Relaxed structures from a DFT study of the reaction GeH4(g) → GeH3* + H* (dissociative adsorption) at the two atoms of one dimer (bare Ge and bare Ge) on clean Ge0.875Sn0.125(001)-2×1, strained to the lattice of Ge (−1.9%)

They can include metastable forms and reference structures, such as a clean host or a free molecule. Learned potentials proposed many of the starting structures, and made any amorphous part.

A slab (Ge99H32Sn13), relaxed in r2SCAN+rVV10 with the first 64 atoms held:
144
Lattice="16.001 0 0 0 16.001 0 0 0 27.5" pbc="T T F"
H 14.001 0.708 6
H 14.001 3.292 6
H 14.001 4.708 6
H 14.001 7.292 6
H 2 0.843 6.119
H 6 0.843 6.119
H 10.001 0.843 6.119
H 2 3.157 6.119
H 6 3.157 6.119
H 10.001 3.157 6.119
H 2 4.844 6.119
H 6 4.844 6.119
H 10.001 4.844 6.119
H 2 7.157 6.119
H 6 7.157 6.119
H 10.001 7.157 6.119
H 2 8.844 6.119
H 6 8.844 6.119
H 10.001 8.844 6.119
H 14.001 8.844 6.119
H 2 11.157 6.119
H 6 11.157 6.119
H 10.001 11.157 6.119
H 14.001 11.157 6.119
H 2 12.844 6.119
H 6 12.844 6.119
H 10.001 12.844 6.119
H 14.001 12.844 6.119
H 2 15.158 6.119
H 6 15.158 6.119
H 10.001 15.158 6.119
H 14.001 15.158 6.119
Ge 2 2 7.136
Ge 6 2 7.136
Ge 10.001 2 7.136
Sn 14.001 2 7.136
Ge 2 6 7.136
Ge 6 6 7.136
Ge 10.001 6 7.136
Sn 14.001 6 7.136
Ge 2 10.001 7.136
Ge 6 10.001 7.136
Ge 10.001 10.001 7.136
Ge 14.001 10.001 7.136
Ge 2 14.001 7.136
Ge 6 14.001 7.136
Ge 10.001 14.001 7.136
Ge 14.001 14.001 7.136
Ge 0 2 8.596
Sn 4 2 8.596
Ge 8.001 2 8.596
Ge 12.001 2 8.596
Sn 0 6 8.596
Ge 4 6 8.596
Ge 8.001 6 8.596
Ge 12.001 6 8.596
Ge 0 10.001 8.596
Ge 4 10.001 8.596
Ge 8.001 10.001 8.596
Ge 12.001 10.001 8.596
Ge 0 14.001 8.596
Ge 4 14.001 8.596
Ge 8.001 14.001 8.596
Ge 12.001 14.001 8.596
Ge 8.015 0.005 10.026
Ge 12.047 0.003 10.032
Ge 15.942 0 10.003
Ge 7.836 4.006 9.99
Ge 12.037 3.99 10.005
Ge 4.046 7.996 10.015
Ge 12.017 8.004 9.995
Ge 4.017 12.007 9.998
Ge 7.982 12.003 10.003
Ge 12.049 11.995 10.008
Ge 15.972 12 10.02
Ge 15.952 3.899 10.123
Ge 3.951 4.099 10.112
Ge 0.119 8.108 10.078
Sn 8.009 7.99 10.205
Sn 4.087 15.904 10.285
Ge 10.026 11.978 11.342
Ge 2.096 8.047 11.448
Ge 1.994 12.025 11.387
Ge 10.031 15.959 11.374
Ge 13.95 3.864 11.537
Ge 1.939 4.012 11.476
Sn 9.923 3.994 11.51
Ge 14.002 12.037 11.532
Ge 6 12.084 11.48
Ge 1.844 15.999 11.494
Ge 14.01 15.996 11.539
Ge 5.918 4.021 11.564
Ge 10.188 8.035 11.576
Sn 14.054 8.091 11.608
Ge 5.88 7.931 11.65
Ge 6.223 15.988 11.733
Ge 10.019 13.952 12.725
Ge 2.049 10.058 12.847
Ge 1.942 14.003 12.842
Ge 9.991 1.817 12.942
Ge 1.922 1.996 12.857
Ge 1.962 6.033 12.853
Ge 10.139 10.087 12.866
Ge 5.919 2.043 13.042
Ge 10.082 6.103 13.044
Ge 14.006 14.009 12.98
Ge 13.959 1.944 13.06
Ge 5.883 5.958 13.102
Ge 6.07 13.958 13.101
Sn 13.992 5.865 13.229
Sn 6.024 10.057 13.161
Ge 14.037 10.173 13.151
Ge 11.93 14.133 14.301
Ge 3.866 1.876 14.381
Ge 0.019 2.12 14.443
Ge 0.137 10.162 14.431
Ge 0.017 13.849 14.417
Ge 8.188 13.81 14.379
Ge 3.914 14.063 14.365
Ge 11.916 1.828 14.469
Ge 3.847 6.127 14.456
Ge 12.016 9.94 14.519
Ge 8.286 10.201 14.499
Ge 0.19 5.832 14.598
Ge 3.848 9.88 14.593
Sn 7.955 2.149 14.712
Sn 7.993 5.909 14.712
Ge 11.889 6.114 14.736
Ge 2.99 3.98 15.217
Ge 11.074 12.051 15.245
Ge 1.001 8.015 15.287
Ge 2.935 12.009 15.258
Ge 9.066 15.891 15.296
Ge 0.854 15.975 15.256
Ge 10.997 3.947 15.385
Ge 9.127 8.137 15.426
Ge 0.668 3.918 16.131
Ge 3.359 7.968 16.118
Ge 0.559 12.021 16.083
Ge 8.724 12.069 16.109
Ge 11.487 15.897 16.055
Ge 11.514 8.122 16.216
Sn 3.416 15.962 16.261
Ge 8.737 4 16.439

A slab (Ge100H36Sn13), relaxed in r2SCAN+rVV10 with the first 64 atoms held:
149
Lattice="16.001 0 0 0 16.001 0 0 0 27.5" pbc="T T F"
H 14.001 0.708 6
H 14.001 3.292 6
H 14.001 4.708 6
H 14.001 7.292 6
H 2 0.843 6.119
H 6 0.843 6.119
H 10.001 0.843 6.119
H 2 3.157 6.119
H 6 3.157 6.119
H 10.001 3.157 6.119
H 2 4.844 6.119
H 6 4.844 6.119
H 10.001 4.844 6.119
H 2 7.157 6.119
H 6 7.157 6.119
H 10.001 7.157 6.119
H 2 8.844 6.119
H 6 8.844 6.119
H 10.001 8.844 6.119
H 14.001 8.844 6.119
H 2 11.157 6.119
H 6 11.157 6.119
H 10.001 11.157 6.119
H 14.001 11.157 6.119
H 2 12.844 6.119
H 6 12.844 6.119
H 10.001 12.844 6.119
H 14.001 12.844 6.119
H 2 15.158 6.119
H 6 15.158 6.119
H 10.001 15.158 6.119
H 14.001 15.158 6.119
Ge 2 2 7.136
Ge 6 2 7.136
Ge 10.001 2 7.136
Sn 14.001 2 7.136
Ge 2 6 7.136
Ge 6 6 7.136
Ge 10.001 6 7.136
Sn 14.001 6 7.136
Ge 2 10.001 7.136
Ge 6 10.001 7.136
Ge 10.001 10.001 7.136
Ge 14.001 10.001 7.136
Ge 2 14.001 7.136
Ge 6 14.001 7.136
Ge 10.001 14.001 7.136
Ge 14.001 14.001 7.136
Ge 0 2 8.596
Sn 4 2 8.596
Ge 8.001 2 8.596
Ge 12.001 2 8.596
Sn 0 6 8.596
Ge 4 6 8.596
Ge 8.001 6 8.596
Ge 12.001 6 8.596
Ge 0 10.001 8.596
Ge 4 10.001 8.596
Ge 8.001 10.001 8.596
Ge 12.001 10.001 8.596
Ge 0 14.001 8.596
Ge 4 14.001 8.596
Ge 8.001 14.001 8.596
Ge 12.001 14.001 8.596
Ge 8.016 0.005 10.027
Ge 12.045 0.003 10.032
Ge 15.941 0 10.004
Ge 7.839 4.006 9.993
Ge 12.038 3.984 10.001
Ge 4.043 7.998 10.015
Ge 12.01 8.005 9.992
Ge 4.018 12.008 9.999
Ge 7.984 12.003 10.006
Ge 12.048 11.996 10.007
Ge 15.971 12 10.021
Ge 15.953 3.9 10.123
Ge 3.953 4.1 10.113
Ge 0.116 8.108 10.079
Sn 8.006 7.99 10.205
Sn 4.087 15.906 10.286
Ge 10.031 11.967 11.346
Ge 2.093 8.045 11.448
Ge 1.995 12.025 11.387
Ge 10.031 15.947 11.379
Ge 13.948 3.867 11.535
Ge 1.939 4.01 11.477
Sn 9.932 3.965 11.507
Ge 13.999 12.04 11.53
Ge 6 12.087 11.484
Ge 1.843 15.997 11.495
Ge 14.007 15.998 11.54
Ge 5.92 4.031 11.568
Ge 10.185 8.017 11.574
Sn 14.048 8.095 11.604
Ge 5.876 7.936 11.65
Ge 6.223 15.994 11.735
Ge 10.02 13.94 12.73
Ge 2.045 10.056 12.848
Ge 1.94 14.001 12.843
Ge 1.92 1.993 12.859
Ge 1.959 6.031 12.856
Ge 10.136 10.072 12.862
Ge 9.989 1.797 12.957
Ge 5.919 2.051 13.043
Ge 10.083 6.071 13.021
Ge 14.001 14.011 12.979
Ge 13.954 1.948 13.059
Ge 5.883 5.971 13.109
Ge 14.022 10.176 13.148
Ge 6.07 13.964 13.104
Sn 13.973 5.869 13.224
Sn 6.02 10.06 13.168
Ge 11.928 14.136 14.308
Ge 3.865 1.886 14.381
Ge 0.014 2.123 14.443
Ge 0.124 10.171 14.425
Ge 8.19 13.843 14.383
Ge 0.015 13.855 14.414
Ge 3.912 14.07 14.368
Ge 11.918 1.837 14.481
Ge 3.845 6.134 14.463
Ge 12.004 9.936 14.521
Ge 8.297 10.236 14.479
Ge 0.175 5.831 14.588
Ge 3.839 9.89 14.598
Sn 7.944 2.184 14.726
Sn 8.027 5.958 14.67
Ge 11.872 6.129 14.733
Ge 2.985 3.988 15.219
Ge 11.074 12.053 15.244
Ge 0.974 8.018 15.276
Ge 2.924 12.02 15.264
Ge 9.066 15.928 15.297
Ge 0.851 15.982 15.257
Ge 10.986 3.96 15.374
Ge 9.087 8.199 15.533
Ge 0.661 3.924 16.128
Ge 3.324 7.975 16.115
Ge 0.544 12.027 16.08
Ge 8.723 12.087 16.098
Ge 11.49 15.904 16.062
Ge 11.535 8.13 16.246
Sn 3.414 15.972 16.261
Ge 8.73 4.054 16.428
H 6.182 9.543 17.029
H 8.415 8.496 17.36
H 6.388 7.166 17.854
Ge 6.937 8.578 17.921
H 7.082 9.084 19.347

A slab (Ge100H36Sn13), relaxed in r2SCAN+rVV10 with the first 64 atoms held:
149
Lattice="16.001 0 0 0 16.001 0 0 0 27.5" pbc="T T F"
H 14.001 0.708 6
H 14.001 3.292 6
H 14.001 4.708 6
H 14.001 7.292 6
H 2 0.843 6.119
H 6 0.843 6.119
H 10.001 0.843 6.119
H 2 3.157 6.119
H 6 3.157 6.119
H 10.001 3.157 6.119
H 2 4.844 6.119
H 6 4.844 6.119
H 10.001 4.844 6.119
H 2 7.157 6.119
H 6 7.157 6.119
H 10.001 7.157 6.119
H 2 8.844 6.119
H 6 8.844 6.119
H 10.001 8.844 6.119
H 14.001 8.844 6.119
H 2 11.157 6.119
H 6 11.157 6.119
H 10.001 11.157 6.119
H 14.001 11.157 6.119
H 2 12.844 6.119
H 6 12.844 6.119
H 10.001 12.844 6.119
H 14.001 12.844 6.119
H 2 15.158 6.119
H 6 15.158 6.119
H 10.001 15.158 6.119
H 14.001 15.158 6.119
Ge 2 2 7.136
Ge 6 2 7.136
Ge 10.001 2 7.136
Sn 14.001 2 7.136
Ge 2 6 7.136
Ge 6 6 7.136
Ge 10.001 6 7.136
Sn 14.001 6 7.136
Ge 2 10.001 7.136
Ge 6 10.001 7.136
Ge 10.001 10.001 7.136
Ge 14.001 10.001 7.136
Ge 2 14.001 7.136
Ge 6 14.001 7.136
Ge 10.001 14.001 7.136
Ge 14.001 14.001 7.136
Ge 0 2 8.596
Sn 4 2 8.596
Ge 8.001 2 8.596
Ge 12.001 2 8.596
Sn 0 6 8.596
Ge 4 6 8.596
Ge 8.001 6 8.596
Ge 12.001 6 8.596
Ge 0 10.001 8.596
Ge 4 10.001 8.596
Ge 8.001 10.001 8.596
Ge 12.001 10.001 8.596
Ge 0 14.001 8.596
Ge 4 14.001 8.596
Ge 8.001 14.001 8.596
Ge 12.001 14.001 8.596
Ge 8.016 0.005 10.027
Ge 12.047 0.004 10.032
Ge 15.94 0 10.003
Ge 7.838 4.006 9.992
Ge 12.039 3.984 10.002
Ge 4.043 7.998 10.015
Ge 12.011 8.006 9.994
Ge 4.016 12.008 9.997
Ge 7.983 12.003 10.004
Ge 12.048 11.994 10.008
Ge 15.97 12 10.021
Ge 15.953 3.899 10.122
Ge 3.952 4.099 10.112
Ge 0.115 8.108 10.078
Sn 8.007 7.99 10.205
Sn 4.086 15.906 10.285
Ge 10.028 11.963 11.346
Ge 2.093 8.045 11.447
Ge 1.993 12.024 11.386
Ge 10.032 15.947 11.376
Ge 13.95 3.868 11.536
Ge 1.939 4.011 11.476
Sn 9.93 3.963 11.505
Ge 13.999 12.037 11.533
Ge 5.999 12.09 11.479
Ge 1.842 15.997 11.493
Ge 14.008 15.997 11.54
Ge 5.919 4.031 11.565
Ge 10.185 8.018 11.577
Sn 14.049 8.095 11.606
Ge 5.877 7.936 11.65
Ge 6.222 15.995 11.733
Ge 10.019 13.939 12.724
Ge 2.043 10.055 12.847
Ge 1.939 14.001 12.841
Ge 1.92 1.993 12.858
Ge 1.96 6.031 12.854
Ge 10.132 10.072 12.87
Ge 9.985 1.795 12.958
Ge 5.917 2.053 13.04
Ge 10.081 6.069 13.019
Ge 14.001 14.01 12.98
Ge 13.955 1.948 13.059
Ge 5.883 5.968 13.106
Ge 6.068 13.965 13.1
Sn 13.981 5.87 13.226
Sn 6.017 10.064 13.162
Ge 14.026 10.174 13.154
Ge 11.926 14.134 14.305
Ge 3.864 1.886 14.379
Ge 0.015 2.125 14.442
Ge 0.13 10.166 14.432
Ge 0.015 13.855 14.414
Ge 8.188 13.852 14.373
Ge 3.912 14.072 14.365
Ge 11.917 1.834 14.477
Ge 3.846 6.135 14.459
Ge 12.005 9.936 14.524
Ge 8.284 10.251 14.487
Ge 0.182 5.837 14.593
Ge 3.841 9.889 14.592
Sn 7.939 2.188 14.728
Sn 8.024 5.951 14.67
Ge 11.873 6.125 14.726
Ge 2.986 3.989 15.217
Ge 11.069 12.054 15.244
Ge 0.994 8.019 15.289
Ge 2.929 12.019 15.258
Ge 9.062 15.934 15.294
Ge 0.851 15.982 15.256
Ge 10.991 3.956 15.375
Ge 9.071 8.201 15.519
Ge 0.664 3.925 16.128
Ge 3.353 7.976 16.118
Ge 0.554 12.027 16.081
Ge 8.717 12.106 16.097
Ge 11.484 15.903 16.057
Ge 11.514 8.123 16.227
Sn 3.414 15.972 16.259
Ge 8.733 4.054 16.43
H 8.125 8.489 17.216
Ge 8.568 8.578 18.728
H 9.558 9.717 18.844
H 9.182 7.234 19.067
H 7.279 8.838 19.491
